Relaxed crystal structures

BaBeSiO4 (Cm), relaxed in PBE0:
{"group": "Cm", "cell": {"a": 8.801, "b": 5.235, "c": 5.027, "beta": 124.49}, "sites": [["Ba", "2a", 0, 0, 0], ["Be", "2a", 0.2703, 0, 0.768], ["Si", "2a", 0.5188, 0, 0.5168], ["O", "2a", 0.3421, 0, 0.1441], ["O", "2a", 0.451, 0, 0.7574], ["O", "4b", 0.1448, 0.2492, 0.5863]]}

Lu2Si2O7 (C2/m), relaxed in PBE0:
{"group": "C2/m", "cell": {"a": 6.763, "b": 8.87, "c": 4.731, "beta": 102.1}, "sites": [["Lu", "4g", 0, 0.3081, 0], ["Si", "4i", 0.2195, 0, 0.4106], ["O", "2c", 0, 0, 0.5], ["O", "4i", 0.616, 0, 0.2858], ["O", "8j", 0.2646, 0.3492, 0.7808]]}

BaSiO3 (Pm-3m), relaxed in PBE0:
{"group": "Pm-3m", "cell": {"a": 3.775}, "sites": [["Ba", "1a", 0, 0, 0], ["Si", "1b", 0.5, 0.5, 0.5], ["O", "3c", 0, 0.5, 0.5]]}

Ba2HfSiO6 (Fm-3m), relaxed in PBE0:
{"group": "Fm-3m", "cell": {"a": 7.905}, "sites": [["Ba", "8c", 0.25, 0.25, 0.25], ["Hf", "4b", 0.5, 0.5, 0.5], ["Si", "4a", 0, 0, 0], ["O", "24e", 0.2335, 0, 0]]}

La2ZnSiO6 (R-3), relaxed in PBE0:
{"group": "R-3", "cell": {"a": 5.441, "c": 13.113}, "sites": [["La", "6c", 0, 0, 0.2507], ["Zn", "3a", 0, 0, 0], ["Si", "3b", 0, 0, 0.5], ["O", "18f", 0.1281, 0.3605, 0.0883]]}

Hf2SiO6 (I-42m), relaxed in PBE0:
{"group": "I-42m", "cell": {"a": 3.806, "c": 13.891}, "sites": [["Hf", "4e", 0, 0, 0.33], ["Si", "2a", 0, 0, 0], ["O", "4d", 0, 0.5, 0.25], ["O", "8i", 0.2326, 0.2326, 0.074]]}
